Relaxed structures from a DFT study of C on N's site in GaAl7N8 (Cm)

They can include metastable forms and reference structures, such as a clean host or a free molecule. Learned potentials proposed many of the starting structures, and made any amorphous part.

A periodic cell (Al28CGa4N31, charge +5), relaxed in r2SCAN:
64
Lattice="-5.0094 -6.2314 -5.3961 5.0094 -6.2314 5.3961 -5.0098 -6.2314 5.3975" pbc="T T T"
Al -5.088 -7.961 -2.786
Al -2.478 -9.356 -1.799
N -4.371 -9.342 -1.833
Al -2.476 -3.109 -1.8
Al -7.499 -9.355 -1.738
N -4.494 -6.233 -1.733
C -3.38 -6.234 -1.25
Ga -10 -12.464 0.009
N -6.889 -12.463 0.021
N -6.943 -9.355 0.022
Ga -5.023 -9.372 -0.025
N -1.881 -9.34 -0.001
N -1.882 -3.124 -0.001
Al -7.5 -10.919 0.892
N -4.345 -10.923 0.888
Al -2.479 -10.945 0.863
N 0.628 -10.88 0.938
N 0.627 -1.585 0.938
N 0.62 -7.855 0.95
N -4.417 -7.761 0.953
N 0.62 -4.609 0.951
Al -2.624 -8.112 1.109
Al -2.624 -4.353 1.109
Al -4.888 -14.186 2.624
Al -4.887 -10.738 2.623
Al -0.077 -10.735 2.61
N -6.8 -14.105 2.654
N -1.932 -14.022 2.705
N -1.93 -10.904 2.704
N -6.798 -10.824 2.655
N -1.875 -7.794 2.727
Al 0.021 -7.769 2.734
N -1.875 -4.67 2.727
Al 0.02 -4.695 2.734
Al -5.013 -7.772 2.79
Al -6.55 -12.465 3.331
N -4.365 -15.617 3.629
N -4.596 -12.462 3.557
Al -2.487 -12.463 3.557
N 0.64 -9.354 3.563
N -4.363 -9.31 3.631
N -4.359 -6.233 3.585
Al -2.479 -6.232 3.626
N 0.606 -6.232 3.602
Al 2.501 -6.232 3.599
Al -2.489 -9.34 3.658
Al -4.987 -15.587 5.396
N -2.025 -12.464 5.413
Al -4.987 -9.34 5.397
N -1.934 -9.34 5.419
Ga -0.014 -9.324 5.37
Al 0.022 -6.232 5.395
N 3.096 -6.232 5.378
Ga -4.486 -12.463 5.486
Al -0.171 -12.463 5.688
N 0.593 -10.934 6.35
Al -2.492 -7.776 6.288
N 0.664 -7.773 6.285
Al 2.531 -7.75 6.259
Al -2.484 -14.1 6.368
Al -2.485 -10.828 6.368
N -1.881 -14.014 8.121
N -1.881 -10.912 8.121
Al -0.004 -10.926 8.186

A periodic cell (Al28CGa4N31, charge +4, atomic moments summing to 0.6 μB), relaxed in r2SCAN:
64
Lattice="-5.0094 -6.2314 -5.3961 5.0094 -6.2314 5.3961 -5.0098 -6.2314 5.3975" pbc="T T T"
Al -4.998 -7.797 -2.779
Al -2.625 -6.198 -2.065
N -4.324 -9.297 -1.872
N -4.469 -6.198 -1.908
Al -2.442 -9.309 -1.821
Al -2.443 -3.087 -1.821
Ga -4.969 -9.373 -0.1
Ga -9.974 -12.43 0.006
N -6.849 -12.43 0.015
Al -4.955 -12.428 -0.011
N -1.909 -12.43 -0.015
N -6.886 -9.277 0.008
N -1.852 -9.3 -0.023
N -1.855 -3.097 -0.023
C -3.428 -6.207 0.766
Al -7.461 -10.872 0.873
N -4.354 -10.866 0.902
Al -2.464 -10.879 0.874
N 0.672 -10.826 0.878
N 0.605 -7.798 0.911
N -4.237 -7.447 0.902
N 0.607 -4.597 0.913
N 0.671 -1.571 0.879
Al -2.349 -7.921 1.049
Al -2.356 -4.475 1.049
Al 0.012 -10.831 2.616
N -6.879 -13.979 2.701
Al -4.986 -14.005 2.672
N -1.872 -14.003 2.665
N -6.88 -10.879 2.702
Al -4.986 -10.853 2.671
N -1.872 -10.857 2.664
Al 0.064 -7.745 2.725
Al 0.064 -4.651 2.727
N -1.821 -7.779 2.773
Al -4.971 -7.717 2.765
N -1.821 -4.619 2.77
N -4.378 -12.429 3.493
Al -2.482 -12.43 3.467
N 0.684 -9.33 3.524
N -4.371 -15.553 3.557
Al -2.472 -15.516 3.605
N -4.374 -9.307 3.56
Al -2.475 -9.345 3.602
N -4.32 -6.2 3.585
Al -2.434 -6.198 3.627
N 0.658 -6.199 3.59
Al 2.551 -6.196 3.589
Al -0.222 -12.426 5.157
Ga 0.033 -9.244 5.291
Al -4.956 -15.566 5.352
Ga -4.524 -12.428 5.35
N -2.032 -12.429 5.354
Al -4.958 -9.294 5.356
N -1.879 -9.349 5.402
Al -2.476 -14.02 6.332
N 0.777 -11.192 6.3
Al -2.476 -10.838 6.332
Al -2.454 -7.756 6.271
N 0.656 -7.761 6.299
Al 2.546 -7.748 6.271
N -1.841 -13.983 8.081
N -1.838 -10.874 8.08
Al 0.041 -10.914 8.161

A periodic cell (Al56CGa8N63, charge +4, atomic moments summing to 0.4 μB), relaxed in r2SCAN:
128
Lattice="-10.0192 -6.2314 0.0014 10.0192 -6.2314 -0.0014 -0.0004 -6.2314 10.7936" pbc="T T T"
Al -0.001 -9.351 0.017
Ga 5.011 -9.358 0.024
N 3.059 -9.342 -0.001
N -6.921 -6.233 0.006
Al -5.013 -6.235 0.002
Ga -0.01 -6.22 0.023
N 3.11 -6.231 0.005
Al 5.014 -6.224 0.027
N 8.072 -6.233 0.008
N -1.896 -3.114 0.013
Al 0.001 -3.112 0.007
N 3.054 -3.124 0
Ga 5.006 -3.117 0.002
Ga -0.004 -0.005 0.001
Al -2.505 -10.903 0.899
N 0.624 -10.874 0.913
Al 2.508 -10.896 0.869
Al -7.513 -7.801 0.876
N -4.397 -7.757 0.915
Al -2.505 -7.791 0.895
N 0.613 -7.819 0.916
Al 2.505 -7.783 0.905
N 5.62 -7.759 0.926
Al 7.511 -7.792 0.902
N -4.396 -4.715 0.928
Al -2.503 -4.669 0.902
Al 2.507 -4.682 0.902
N 5.627 -4.702 0.919
N 0.618 -4.636 0.916
N 0.621 -1.588 0.933
N -1.895 -10.914 2.699
Al -0.018 -10.87 2.656
N 3.108 -10.895 2.7
Al 5.011 -10.89 2.681
N -6.899 -7.798 2.709
Al -4.991 -7.805 2.674
N -1.898 -7.792 2.692
Al -0.002 -7.782 2.686
N 3.091 -7.787 2.702
Al 4.987 -7.787 2.693
N 8.109 -7.791 2.707
N -1.898 -4.656 2.704
Al 0 -4.68 2.671
N 3.102 -4.684 2.694
Al 4.998 -4.693 2.671
Al -0.031 -1.574 2.681
Al 2.431 -12.461 3.345
N -4.392 -9.362 3.546
N -4.384 -6.234 3.528
Al -2.538 -12.465 3.567
N 0.598 -12.453 3.587
Al -7.484 -9.37 3.585
Al -2.499 -9.351 3.557
N 0.6 -9.346 3.564
Al 2.494 -9.33 3.587
N 5.575 -9.35 3.6
Al 7.466 -9.34 3.568
Al -2.456 -6.23 3.563
N 0.565 -6.224 3.605
Al 2.48 -6.233 3.587
N 5.605 -6.234 3.558
N 0.636 -3.107 3.561
Al -0.134 -12.245 5.263
Al -4.897 -9.501 5.301
Ga -4.79 -6.15 5.341
Ga -0.123 -3.332 5.26
N -1.944 -12.453 5.385
N -6.81 -9.429 5.357
N -2.02 -9.348 5.398
Ga -0.053 -9.292 5.377
N 3.089 -9.335 5.392
Al 4.997 -9.323 5.388
N 8.026 -9.342 5.391
Al -0.023 -6.252 5.396
Ga 4.981 -6.258 5.388
N -1.971 -6.233 5.409
N 3.031 -6.235 5.389
C 1.572 -13.743 6.166
Al -2.539 -14.009 6.311
N 0.394 -13.935 6.317
Al -7.509 -10.923 6.308
N -4.392 -10.92 6.34
Al -2.527 -10.916 6.333
N 0.6 -10.923 6.308
Al 7.509 -10.894 6.336
N 5.599 -10.848 6.336
N -4.591 -7.844 6.326
Al -2.519 -7.796 6.319
N 0.584 -7.754 6.327
Al 2.483 -7.758 6.313
N 5.605 -7.827 6.322
N 0.603 -4.702 6.318
Al 2.428 -10.687 6.421
Al -6.581 -7.925 6.369
Al -0.008 -17.135 8.111
N -1.941 -14.014 8.104
N -6.921 -10.896 8.094
Al -5.021 -10.918 8.114
N -1.897 -10.921 8.099
Al -0.02 -10.909 8.127
N 3.102 -10.912 8.103
Al 5.006 -10.897 8.129
N 8.117 -10.895 8.101
N -1.948 -7.787 8.097
Al -0.023 -7.785 8.109
N 3.09 -7.797 8.094
Al 4.991 -7.789 8.104
N 3.214 -14.029 8.178
Al -0.116 -14.016 8.316
Al 5.126 -14.022 8.275
Al -2.525 -15.586 9.011
N 0.599 -15.569 8.988
Al 2.503 -15.592 9.007
Al -7.512 -12.464 8.997
N -4.44 -12.468 8.998
Al -2.553 -12.451 9.007
N 0.634 -12.468 8.951
Al 2.526 -12.469 9.02
N 5.63 -12.427 9.023
Al 7.529 -12.443 9.015
N -4.355 -9.388 8.986
Al -2.47 -9.369 9.018
N 0.579 -9.348 8.989
Al 2.482 -9.325 9.018
N 5.613 -9.344 8.956
N 0.608 -6.229 8.952
N -1.902 -15.579 10.792
N -1.957 -12.46 10.788

A periodic cell (Al28CGa4N31, charge +5), relaxed in HSE06:
64
Lattice="-5.0094 -6.2314 -5.3961 5.0094 -6.2314 5.3961 -5.0098 -6.2314 5.3975" pbc="T T T"
Al -5.019 -7.808 -2.729
Al -2.64 -6.226 -2.18
N -4.371 -9.33 -1.841
Al -2.471 -9.345 -1.806
N -4.443 -6.206 -1.825
Al -2.488 -3.137 -1.782
Ga -5.087 -9.547 -0.134
N -1.781 -9.431 -0.052
Ga -9.996 -12.47 0.019
N -6.882 -12.451 0.014
Al -4.982 -12.458 0.029
N -1.913 -12.451 -0.008
N -6.974 -9.316 0.002
N -1.877 -3.109 -0.001
C -3.395 -7.312 0.663
Al -7.48 -10.907 0.881
N -4.374 -10.898 0.926
Al -2.478 -10.914 0.888
N 0.676 -10.896 0.915
N 0.393 -7.819 0.912
N -4.488 -7.675 0.916
N 0.621 -4.621 0.929
N 0.643 -1.583 0.921
Al -1.55 -8.033 1.043
Al -2.626 -4.346 1.087
Al -0.003 -10.84 2.646
N -6.895 -14.018 2.705
Al -4.994 -14.023 2.672
N -1.884 -14.027 2.674
N -6.889 -10.897 2.701
Al -4.997 -10.882 2.692
N -1.884 -10.871 2.68
N -1.876 -4.671 2.707
Al 0.023 -4.675 2.693
N -1.787 -7.793 2.804
Al -5.096 -7.777 2.919
Al 0.126 -7.752 2.888
N -4.364 -15.586 3.518
N -4.374 -12.456 3.506
Al -2.469 -12.455 3.478
Al -2.49 -15.543 3.585
Al -2.506 -9.351 3.609
N 0.657 -9.363 3.579
N -4.414 -9.339 3.599
N -4.367 -6.229 3.558
Al -2.47 -6.227 3.618
N 0.636 -6.169 3.635
Al 2.518 -6.184 3.616
Al -0.178 -12.202 5.231
Al -4.881 -15.727 5.269
Ga -4.493 -12.402 5.34
N -2.03 -12.452 5.383
N -1.935 -9.352 5.391
Al -4.984 -9.33 5.414
Ga -0.013 -9.281 5.384
Al -2.481 -14.039 6.337
N 0.597 -10.927 6.289
Al -2.483 -7.796 6.259
N 0.641 -7.749 6.31
Al 2.527 -7.74 6.276
Al -2.487 -10.828 6.356
N -1.936 -14.012 8.106
N -1.881 -10.895 8.101
Al -0.008 -10.925 8.098

A periodic cell (Al28CGa4N31, charge +4, net moment 1 μB), relaxed in HSE06:
64
Lattice="-5.0094 -6.2314 -5.3961 5.0094 -6.2314 5.3961 -5.0098 -6.2314 5.3975" pbc="T T T"
Al -5.001 -7.793 -2.72
Al -2.564 -6.221 -2.04
N -4.363 -9.33 -1.842
Al -2.456 -9.343 -1.809
N -4.406 -6.209 -1.813
Al -2.481 -3.131 -1.787
Ga -5.113 -9.553 -0.14
N -1.772 -9.407 -0.051
Ga -9.995 -12.463 0.017
Al -4.976 -12.458 0.024
N -6.876 -12.447 0.005
N -1.917 -12.448 -0.006
N -7.001 -9.323 -0.007
N -1.87 -3.101 -0.005
C -3.466 -7.514 0.775
Al -7.486 -10.917 0.895
N -4.367 -10.899 0.921
Al -2.463 -10.895 0.891
N 0.671 -10.891 0.92
N 0.436 -7.816 0.914
N -4.634 -7.688 0.911
N 0.626 -4.613 0.926
N 0.646 -1.58 0.921
Al -1.566 -7.914 0.969
Al -2.548 -4.463 1.009
N -6.889 -14.012 2.701
Al -4.988 -14.022 2.677
N -1.874 -14.01 2.683
N -6.879 -10.894 2.7
Al -4.986 -10.87 2.689
N -1.878 -10.876 2.686
Al 0.01 -10.855 2.66
N -1.87 -4.667 2.698
Al 0.029 -4.672 2.691
N -1.778 -7.784 2.776
Al -5.115 -7.773 2.918
Al 0.126 -7.76 2.865
N -4.367 -15.584 3.527
N -4.377 -12.447 3.506
Al -2.478 -12.448 3.518
Al -2.492 -15.544 3.561
N 0.661 -9.363 3.581
N -4.402 -9.324 3.596
Al -2.487 -9.339 3.596
N -4.363 -6.228 3.552
Al -2.459 -6.226 3.607
N 0.636 -6.175 3.63
Al 2.518 -6.178 3.612
Al -0.154 -12.227 5.246
Al -4.881 -15.706 5.286
Ga -4.735 -12.373 5.329
N -1.995 -12.443 5.379
Al -4.977 -9.323 5.41
N -1.933 -9.342 5.391
Ga 0.001 -9.297 5.397
Al -2.512 -14.012 6.31
Al -2.489 -10.85 6.325
N 0.632 -10.938 6.291
Al -2.478 -7.781 6.272
Al 2.532 -7.75 6.287
N 0.644 -7.746 6.312
N -1.954 -14.004 8.1
N -1.875 -10.893 8.085
Al 0.008 -10.916 8.087

A periodic cell (Al28CGa4N31, charge +3), relaxed in HSE06:
64
Lattice="-5.0094 -6.2314 -5.3961 5.0094 -6.2314 5.3961 -5.0098 -6.2314 5.3975" pbc="T T T"
Ga -5.011 -6.24 -5.359
Al -5.053 -7.787 -2.719
Al -2.632 -6.181 -1.987
N -4.491 -6.191 -1.905
N -4.389 -9.341 -1.849
Al -2.479 -9.349 -1.791
Al -2.512 -3.148 -1.785
Ga -5.113 -9.625 -0.166
N -6.919 -12.466 0.011
N -1.823 -9.491 -0.019
N -6.962 -9.344 -0.008
Ga 0.013 -6.309 0.03
Al 0 -3.16 0.044
N -1.898 -3.103 -0.003
C -2.317 -6.4 0.075
N -3.417 -7.058 0.468
Al -2.495 -10.968 0.911
Al -7.515 -10.925 0.904
N -4.394 -10.93 0.943
N 0.639 -10.901 0.916
N 0.582 -4.716 0.907
N 0.599 -1.616 0.917
N 0.573 -7.888 0.96
Al -2.622 -4.499 0.952
Al -2.007 -8.075 1.069
N -6.934 -14 2.731
Al -5.026 -14.02 2.716
N -1.927 -14.034 2.697
N -6.902 -10.89 2.683
Al -5.018 -10.92 2.726
N -1.942 -10.909 2.709
Al -0.048 -10.86 2.657
N -1.911 -4.686 2.677
Al -0.008 -4.707 2.672
N -1.819 -7.85 2.84
Al 0.076 -7.804 2.801
Al -5.131 -7.795 3.055
N -4.378 -6.231 3.545
N -4.415 -15.588 3.577
Al -2.535 -15.574 3.564
N -4.424 -12.474 3.612
Al -2.496 -12.483 3.604
N -4.424 -9.364 3.614
N 0.628 -9.377 3.596
Al -2.477 -6.249 3.6
N 0.594 -6.213 3.627
Al 2.481 -6.203 3.614
Al -2.52 -9.387 3.654
Al 0.015 -12.27 5.271
Al -4.936 -15.664 5.355
N -1.861 -12.5 5.418
N -1.998 -9.369 5.438
Ga -0.065 -9.285 5.407
Al -0.014 -6.262 5.418
N 3.065 -6.264 5.391
Al -2.503 -14.031 6.312
Al -2.502 -10.936 6.325
N 0.541 -10.845 6.328
Al -2.523 -7.798 6.308
Al 2.493 -7.785 6.303
N 0.601 -7.742 6.341
N -1.914 -14.024 8.102
N -1.925 -10.912 8.108
Al -0.04 -10.901 8.1

A periodic cell (Al28CGa4N31, charge +2, net moment 3 μB), relaxed in HSE06:
64
Lattice="-5.0094 -6.2314 -5.3961 5.0094 -6.2314 5.3961 -5.0098 -6.2314 5.3975" pbc="T T T"
Al -5.018 -7.813 -2.709
Al -2.587 -6.231 -2.033
Al -2.499 -9.354 -1.806
N -4.388 -9.347 -1.84
N -4.43 -6.231 -1.807
Al -2.499 -3.108 -1.806
Ga -5.021 -9.364 -0.02
N -1.9 -9.364 -0.002
N -6.961 -9.337 0.003
Al -5.007 -6.231 0.001
C -1.913 -6.231 0.003
N -1.899 -3.097 -0.002
Al -7.517 -10.9 0.875
N -4.4 -10.931 0.918
Al -2.512 -10.937 0.904
N 0.613 -10.877 0.918
N -4.406 -7.763 0.922
N 0.614 -7.83 0.924
N 0.614 -4.632 0.924
N 0.613 -1.585 0.918
Al -2.572 -7.984 1.017
Al -2.572 -4.477 1.018
N -6.907 -14.029 2.688
Al -5.003 -14.026 2.692
N -1.904 -14.027 2.695
N -6.907 -10.896 2.688
Al -5.003 -10.899 2.692
N -1.904 -10.898 2.695
Al -0.009 -10.881 2.687
Al -5.016 -7.779 2.726
N -1.896 -7.804 2.719
Al 0.01 -7.786 2.713
N -1.896 -4.658 2.719
Al 0.01 -4.676 2.713
N -4.38 -12.463 3.547
N -4.42 -15.575 3.594
Al -2.52 -15.556 3.617
Al -2.458 -12.462 3.58
Al -2.52 -9.369 3.617
N -4.42 -9.35 3.594
N 0.621 -9.346 3.556
N -4.382 -6.231 3.564
Al -2.496 -6.231 3.602
N 0.589 -6.231 3.594
Al 2.493 -6.231 3.59
Al -4.998 -15.591 5.391
Ga -4.777 -12.462 5.394
N -1.909 -12.463 5.4
N -1.952 -9.356 5.399
Al -4.998 -9.334 5.391
Ga -0.012 -9.33 5.376
N -1.905 -6.231 5.397
Al 0.003 -6.231 5.396
N 3.062 -6.231 5.383
Ga 5.007 -6.231 5.393
Al -2.474 -14.026 6.317
Al -2.474 -10.899 6.317
N 0.603 -10.93 6.318
Al -2.508 -7.794 6.271
N 0.609 -7.762 6.314
Al 2.498 -7.756 6.3
N -1.9 -14.018 8.102
N -1.9 -10.907 8.102
Al -0.007 -10.914 8.122

A periodic cell (Al28CGa4N31, charge +1, net moment 2 μB), relaxed in HSE06:
64
Lattice="-5.0094 -6.2314 -5.3961 5.0094 -6.2314 5.3961 -5.0098 -6.2314 5.3975" pbc="T T T"
Al -5.012 -7.798 -2.71
Al -2.528 -6.231 -1.959
N -4.386 -9.342 -1.841
Al -2.492 -9.335 -1.806
N -4.425 -6.231 -1.819
Al -2.492 -3.127 -1.807
C -1.978 -6.231 -0.067
N -6.914 -12.462 0.006
Al -5.009 -12.463 0.003
Ga -5.013 -9.35 -0.01
N -6.962 -9.327 0.003
N -1.903 -9.333 0.004
Al -4.999 -6.231 -0.011
N -1.904 -3.129 0.004
Al -7.512 -10.896 0.877
N -4.39 -10.932 0.912
Al -2.502 -10.91 0.904
N 0.613 -10.869 0.91
N -4.396 -7.755 0.926
N 0.611 -7.821 0.926
N 0.61 -4.641 0.926
N 0.612 -1.593 0.91
Al -2.53 -7.88 1.015
Al -2.53 -4.583 1.015
N -6.906 -14.038 2.658
Al -5.01 -14.029 2.684
N -1.904 -14.024 2.696
N -6.906 -10.887 2.658
Al -5.01 -10.896 2.684
N -1.904 -10.901 2.696
Al -0.003 -10.896 2.686
Al -5.018 -7.785 2.716
Al 0.003 -7.788 2.717
Al 0.003 -4.675 2.717
N -1.897 -7.808 2.752
N -1.897 -4.654 2.752
N -4.383 -12.463 3.538
N -4.422 -15.575 3.596
Al -2.519 -15.556 3.613
Al -2.467 -12.462 3.585
N -4.423 -9.35 3.596
Al -2.52 -9.368 3.612
N 0.623 -9.351 3.555
N -4.388 -6.231 3.56
Al -2.493 -6.231 3.615
N 0.59 -6.231 3.6
Al 2.492 -6.231 3.595
Al -5.005 -15.578 5.393
Ga -4.869 -12.462 5.383
N -1.903 -12.462 5.396
N -1.954 -9.366 5.399
Al -5.006 -9.347 5.393
Ga -0.004 -9.344 5.386
N 3.057 -6.231 5.391
Ga 5.007 -6.231 5.396
Al -2.48 -14.013 6.314
Al -2.48 -10.912 6.315
N 0.613 -10.938 6.322
Al -2.503 -7.797 6.273
N 0.619 -7.762 6.308
Al 2.507 -7.782 6.3
N -1.906 -14.018 8.109
N -1.907 -10.906 8.109
Al -0.009 -10.909 8.112

A periodic cell (Al28CGa4N31, charge -1), relaxed in HSE06:
64
Lattice="-5.0094 -6.2314 -5.3961 5.0094 -6.2314 5.3961 -5.0098 -6.2314 5.3975" pbc="T T T"
Al -5.009 -7.791 -2.704
N -4.382 -9.342 -1.836
Al -2.481 -9.336 -1.796
N -4.441 -6.23 -1.833
Al -2.518 -6.231 -1.819
Al -2.481 -3.127 -1.796
Ga -5.019 -9.351 -0.002
N -1.905 -9.376 0.008
N -6.966 -9.342 -0.007
Al 0 -9.333 0.007
Al -4.945 -6.231 0.002
C -1.974 -6.231 -0.005
Ga -0.049 -6.231 -0.002
N -1.905 -3.086 0.008
Al 0 -3.128 0.007
Al -7.513 -10.903 0.89
N -4.399 -10.941 0.915
Al -2.504 -10.907 0.906
N 0.612 -10.874 0.909
N -4.421 -7.787 0.938
Al -2.508 -7.8 0.909
N 0.647 -7.829 0.928
Al -2.508 -4.662 0.909
N 0.647 -4.633 0.928
N 0.612 -1.588 0.91
N -6.908 -14.028 2.665
Al -5.009 -14.008 2.702
N -1.899 -14.025 2.699
N -6.908 -10.897 2.665
Al -5.009 -10.917 2.702
N -1.899 -10.9 2.698
Al 0 -10.902 2.691
Al -5.013 -7.796 2.708
N -1.898 -7.815 2.725
Al 0.004 -7.794 2.69
Al 0.004 -4.669 2.691
N -1.898 -4.647 2.725
N -4.352 -12.462 3.546
N -4.422 -15.57 3.601
Al -2.517 -15.569 3.596
Al -2.469 -12.462 3.605
N -4.422 -9.355 3.601
Al -2.517 -9.356 3.596
N 0.628 -9.351 3.56
N -4.386 -6.231 3.556
Al -2.482 -6.231 3.576
N 0.589 -6.231 3.595
Al 2.494 -6.231 3.595
N -1.871 -12.462 5.403
N -1.957 -9.351 5.39
Ga -0.009 -9.342 5.393
N -1.91 -6.231 5.387
Al -0.004 -6.231 5.394
N 3.051 -6.231 5.397
Ga 5.004 -6.231 5.39
Al -2.483 -14.01 6.305
Al -2.484 -10.914 6.305
N 0.588 -10.907 6.333
Al -2.503 -7.79 6.287
N 0.611 -7.753 6.311
Al 2.506 -7.787 6.303
N -1.901 -14.015 8.111
N -1.901 -10.91 8.111
Al -0.004 -10.898 8.104

A periodic cell (Al28CGa4N31, net moment 1 μB), relaxed in HSE06:
64
Lattice="-5.0094 -6.2314 -5.3961 5.0094 -6.2314 5.3961 -5.0098 -6.2314 5.3975" pbc="T T T"
Al -5.01 -7.797 -2.707
Al -2.528 -6.26 -1.89
N -4.381 -9.339 -1.832
Al -2.484 -9.341 -1.803
N -4.436 -6.232 -1.828
Al -2.49 -3.134 -1.801
N -6.915 -12.464 0.003
Ga -5.03 -9.357 -0.007
N -6.975 -9.337 0.003
N -1.913 -9.338 0.009
Al -0.003 -9.324 0.001
C -1.935 -6.26 -0.043
Al -4.981 -6.239 -0.006
N -1.9 -3.129 0.01
Al -7.519 -10.902 0.89
N -4.4 -10.937 0.912
Al -2.508 -10.906 0.905
N 0.605 -10.863 0.906
N -4.447 -7.78 0.939
N 0.615 -7.798 0.914
N 0.652 -4.616 0.938
N 0.612 -1.583 0.909
Al -2.575 -7.826 0.959
Al -2.498 -4.643 0.986
N -6.9 -14.044 2.657
Al -5 -14.014 2.695
N -1.897 -14.03 2.696
N -6.91 -10.908 2.672
Al -5.007 -10.914 2.694
N -1.897 -10.898 2.692
Al -0.001 -10.898 2.687
Al -5.028 -7.794 2.719
N -1.907 -7.806 2.723
Al -0.002 -7.787 2.693
N -1.888 -4.656 2.747
Al 0.017 -4.666 2.707
N -4.35 -12.46 3.536
N -4.422 -15.573 3.596
Al -2.519 -15.564 3.607
Al -2.466 -12.461 3.59
N -4.423 -9.356 3.6
Al -2.516 -9.362 3.599
N 0.625 -9.348 3.551
N -4.385 -6.235 3.559
Al -2.487 -6.235 3.603
N 0.588 -6.232 3.595
Al 2.491 -6.234 3.596
N -1.887 -12.458 5.399
Ga -4.978 -12.407 5.378
Al -4.998 -9.351 5.403
N -1.942 -9.356 5.387
Ga 0.005 -9.348 5.385
Al 0.002 -6.235 5.395
N 3.054 -6.233 5.395
Ga 5.004 -6.225 5.391
Al -2.495 -14.006 6.308
Al -2.477 -10.905 6.31
N 0.621 -10.936 6.323
Al -2.501 -7.799 6.278
N 0.617 -7.763 6.308
Al 2.507 -7.791 6.303
N -1.912 -14.021 8.113
N -1.893 -10.913 8.11
Al 0.002 -10.908 8.108

A periodic cell (Al28CGa4N31, charge +3), relaxed in HSE06:
64
Lattice="-5.0094 -6.2314 -5.3961 5.0094 -6.2314 5.3961 -5.0098 -6.2314 5.3975" pbc="T T T"
Ga -5.01 -6.233 -5.356
Al -5.047 -7.787 -2.721
Al -2.599 -6.252 -1.981
N -4.388 -9.342 -1.856
N -4.48 -6.194 -1.904
Al -2.483 -9.357 -1.8
Al -2.511 -3.167 -1.774
Ga -5.11 -9.601 -0.167
N -6.917 -12.468 0.017
N -1.831 -9.492 -0.024
N -6.966 -9.334 0.016
N -1.901 -3.127 0.013
Al -0.006 -3.147 0.04
C -2.393 -6.342 0.06
N -3.462 -7.085 0.469
Al -2.498 -10.976 0.907
Al -7.513 -10.929 0.916
N -4.396 -10.92 0.934
N 0.64 -10.887 0.914
N 0.514 -7.854 0.942
N 0.592 -4.692 0.914
N 0.602 -1.611 0.913
Al -2.588 -4.537 1.01
Al -2.037 -8.097 1.077
N -6.92 -14.042 2.691
Al -5.021 -14.03 2.7
N -1.922 -14.035 2.7
N -6.905 -10.918 2.7
Al -5.023 -10.912 2.714
N -1.933 -10.905 2.7
Al -0.034 -10.864 2.658
N -1.901 -4.67 2.736
Al -0.006 -4.702 2.683
N -1.833 -7.844 2.837
Al 0.062 -7.797 2.803
Al -5.127 -7.785 3.039
N -4.412 -15.583 3.58
Al -2.532 -15.565 3.586
N -4.412 -12.47 3.581
Al -2.483 -12.48 3.59
N -4.427 -9.358 3.607
N 0.629 -9.37 3.587
N -4.383 -6.225 3.557
Al -2.483 -6.241 3.613
N 0.595 -6.215 3.625
Al 2.482 -6.212 3.617
Al -2.521 -9.392 3.651
Al -4.948 -15.66 5.349
Al 0.009 -12.27 5.273
Ga -4.936 -12.485 5.391
N -1.872 -12.496 5.416
N -1.987 -9.375 5.424
Ga -0.05 -9.29 5.406
Al -0.014 -6.258 5.416
N 3.066 -6.272 5.394
Al -2.512 -14.023 6.319
Al -2.49 -10.925 6.329
N 0.551 -10.847 6.332
Al -2.519 -7.808 6.293
Al 2.497 -7.798 6.303
N 0.61 -7.74 6.332
N -1.92 -14.033 8.105
N -1.922 -10.922 8.111
Al -0.036 -10.9 8.103

A periodic cell (Al28CGa4N31, charge +5), relaxed in DD-RSH-CAM:
64
Lattice="-5.0094 -6.2314 -5.3961 5.0094 -6.2314 5.3961 -5.0098 -6.2314 5.3975" pbc="T T T"
Al -5.019 -7.808 -2.73
Al -2.644 -6.223 -2.195
N -4.37 -9.33 -1.846
Al -2.469 -9.343 -1.809
N -4.442 -6.203 -1.828
Al -2.488 -3.138 -1.781
Ga -5.085 -9.55 -0.137
N -1.781 -9.432 -0.053
Ga -9.994 -12.468 0.022
N -6.883 -12.45 0.012
Al -4.983 -12.458 0.029
N -1.915 -12.451 -0.008
N -6.976 -9.317 0
N -1.879 -3.109 0
C -3.416 -7.337 0.677
Al -7.481 -10.905 0.878
N -4.372 -10.903 0.925
Al -2.477 -10.916 0.886
N 0.678 -10.892 0.915
N 0.385 -7.82 0.914
N -4.508 -7.684 0.92
N 0.627 -4.618 0.93
N 0.645 -1.585 0.922
Al -1.551 -8.044 1.05
Al -2.631 -4.335 1.094
Al -0.003 -10.836 2.643
N -6.894 -14.016 2.702
Al -4.992 -14.02 2.672
N -1.882 -14.028 2.673
N -6.888 -10.895 2.697
Al -4.995 -10.884 2.691
N -1.882 -10.868 2.678
N -1.876 -4.668 2.708
Al 0.025 -4.675 2.69
N -1.785 -7.794 2.807
Al -5.098 -7.778 2.929
Al 0.124 -7.752 2.887
N -4.365 -15.586 3.52
N -4.367 -12.455 3.502
Al -2.467 -12.454 3.472
Al -2.492 -15.541 3.586
Al -2.506 -9.352 3.611
N 0.659 -9.361 3.578
N -4.414 -9.341 3.601
N -4.367 -6.23 3.557
Al -2.47 -6.226 3.616
N 0.634 -6.17 3.635
Al 2.516 -6.184 3.617
Al -0.179 -12.196 5.228
Al -4.884 -15.724 5.269
Ga -4.472 -12.405 5.342
N -2.034 -12.45 5.384
N -1.936 -9.351 5.391
Al -4.985 -9.333 5.416
Ga -0.012 -9.279 5.385
Al -2.469 -14.042 6.339
N 0.597 -10.927 6.29
Al -2.483 -7.796 6.258
N 0.643 -7.746 6.31
Al 2.528 -7.738 6.276
Al -2.485 -10.823 6.359
N -1.936 -14.013 8.108
N -1.879 -10.895 8.102
Al -0.008 -10.925 8.098
